Relaxed surfaces of BaSiAg2S4 (I-42m)

Miller indices refer to the conventional cell with roughly a = 6.7 Å, c = 8.0 Å. A slab's termination, or an adsorbate's site, needn't be the most stable one. Unless it was free, the lattice is the bulk crystal's, which may come from another functional.

A (001) slab (6 Ag, 3 Ba, 12 S and 3 Si atoms), relaxed in r2SCAN+rVV10:
24
Lattice="6.7393 0 0 0 6.7393 0 0 0 27.7506" pbc="T T F"
S 2.048 2.14 8.639
S 4.691 4.6 8.639
Ag 0 3.37 8.718
Si 3.37 3.37 9.77
Ba 0 0 9.995
S 4.576 2.107 11.039
S 2.164 4.632 11.039
Ag 0 3.37 11.768
Ag 3.37 0 11.888
S 1.24 1.253 12.687
S 5.5 5.486 12.687
Si 0 0 13.875
Ba 3.37 3.37 13.875
S 5.5 1.253 15.064
S 1.24 5.486 15.064
Ag 3.37 0 15.862
Ag 0 3.37 15.983
S 2.164 2.107 16.712
S 4.576 4.632 16.712
Ba 0 0 17.755
Si 3.37 3.37 17.98
Ag 0 3.37 19.033
S 4.691 2.14 19.112
S 2.048 4.6 19.112

A (001) slab (6 Ag, 3 Ba, 12 S and 3 Si atoms), relaxed in r2SCAN+rVV10 with the first 8 atoms held:
24
Lattice="6.7393 0 0 0 6.7393 0 0 0 26.952" pbc="T T F"
Ag 3.37 0 11.884
Ag 0 3.37 11.884
S 2.124 2.124 12.682
S 4.615 4.615 12.682
Ba 0 0 13.875
Si 3.37 3.37 13.875
S 4.615 2.124 15.069
S 2.124 4.615 15.069
S 1.269 1.269 8.445
S 5.47 5.47 8.445
Ag 3.37 0 8.93
Ag 0 3.37 8.93
Si 0 0 9.628
Ba 3.37 3.37 10.104
S 5.502 1.238 10.849
S 1.238 5.502 10.849
Ag 3.37 0 16.259
Ag 0 3.37 16.259
S 1.237 1.237 16.479
S 5.503 5.503 16.479
Si 0 0 17.821
Ba 3.37 3.37 17.877
S 5.451 1.289 18.789
S 1.289 5.451 18.789

A (100) slab (8 Ag, 4 Ba, 16 S and 4 Si atoms), relaxed in r2SCAN+rVV10 with the first 12 atoms held:
32
Lattice="6.7393 0 0 0 7.9671 0 0 0 28.3993" pbc="T T F"
Si 3.37 0 12.515
Ag 0 1.992 12.515
Ba 3.37 3.984 12.515
Ag 0 5.975 12.515
S 2.124 1.193 13.76
S 4.615 6.774 13.76
S 5.494 2.79 14.639
S 1.245 5.177 14.639
Ba 0 0 15.885
Ag 3.37 1.992 15.885
Si 0 3.984 15.885
Ag 3.37 5.975 15.885
S 5.566 2.662 7.808
S 1.174 5.305 7.808
Si 0 3.984 8.971
Ba 0 0 9.2
Ag 3.533 2.564 9.197
Ag 3.207 5.403 9.197
S 1.297 2.8 10.271
S 5.443 5.167 10.271
S 4.628 1.194 11.283
S 2.111 6.773 11.283
S 1.259 2.79 17.116
S 5.481 5.177 17.116
S 4.666 1.183 18.128
S 2.073 6.784 18.128
Ag 0.163 1.42 19.203
Ba 3.37 3.984 19.199
Ag 6.576 6.547 19.203
Si 3.37 0 19.428
S 2.196 1.321 20.591
S 4.543 6.646 20.591

A (101) slab (12 Ag, 6 Ba, 24 S and 6 Si atoms), relaxed in r2SCAN+rVV10 with the first 18 atoms held:
48
Lattice="6.7393 0 0 0 10.4352 0 0 0 31.2361" pbc="T T F"
Ba 3.37 0.865 13.045
Ba 0 6.083 13.045
S 2.124 3.8 13.897
S 5.494 9.017 13.897
Ag 0 2.386 14.332
Ag 3.37 7.603 14.332
S 1.245 0.404 15.438
S 4.615 5.622 15.438
Si 3.37 3.906 15.618
Si 0 9.124 15.618
S 4.615 2.191 15.798
S 1.245 7.409 15.798
Ag 3.37 0.21 16.904
Ag 0 5.427 16.904
S 2.124 4.013 17.339
S 5.494 9.231 17.339
Ba 0 1.73 18.191
Ba 3.37 6.948 18.191
Ba 6.736 0.118 8.278
S 5.631 3.007 8.612
S 2.152 8.369 8.628
Ag 0.227 7.171 9.606
Ag 3.541 2.268 9.662
S 1.292 4.881 10.312
Si 0.053 3.179 10.387
Si 3.404 8.318 10.353
S 4.613 10.096 10.351
S 4.716 6.658 10.466
S 1.385 1.48 10.565
Ag 3.472 4.544 11.527
Ag 6.716 9.503 11.639
S 5.516 3.139 12.12
S 2.169 8.357 12.119
S 5.539 4.673 19.117
S 2.146 9.892 19.116
Ag 3.346 3.527 19.597
Ag 0.102 8.486 19.709
S 4.755 1.115 20.671
S 1.347 6.372 20.77
Si 3.423 9.852 20.849
S 1.244 2.934 20.885
Si 0.035 4.713 20.883
S 4.662 8.15 20.924
Ag 0.171 0.327 21.574
Ag 3.597 5.86 21.63
S 5.521 4.662 22.608
S 2.261 10.024 22.624
Ba 3.366 2.477 22.959

A (211) slab (8 Ag, 4 Ba, 16 S and 4 Si atoms), relaxed in r2SCAN+rVV10 with the first 13 atoms held:
32
Lattice="6.2111 0 0 1.4535 10.3334 0 0 0 26.4697" pbc="T T F"
Ag 3.106 5.494 11.522
S 6.976 6.593 11.652
S 5.696 10.202 11.761
S 4.422 3.308 11.958
Ba 2.555 9.305 12.227
Ag 0.551 2.782 12.932
S 4.095 6.783 13.538
Si 6.211 6.593 13.637
Ag 4.207 0.07 14.341
S 1.867 1.169 14.471
S 6.797 4.779 14.58
S 6.976 8.217 14.777
Ba 3.656 3.881 15.046
S 6.513 7.141 7.884
Si 2.205 7.114 8.592
S 4.36 1.747 8.776
S 3.085 5.293 8.885
Ag 0.053 0.266 9.035
S 3.221 8.851 9.003
Ba 6.172 4.299 9.474
Ag 5.736 8.495 9.884
Si 3.663 1.697 10.767
S 1.541 1.849 10.754
Ag 3.231 7.661 15.799
S 5.13 1.362 16.349
Si 1.031 1.14 16.453
Ag 6.291 4.567 17.34
S 3.019 9.655 17.437
S 4.532 6.225 17.632
Ba 6.104 8.882 17.636
S 1.532 2.667 17.931
Ag 3.055 4.472 18.095
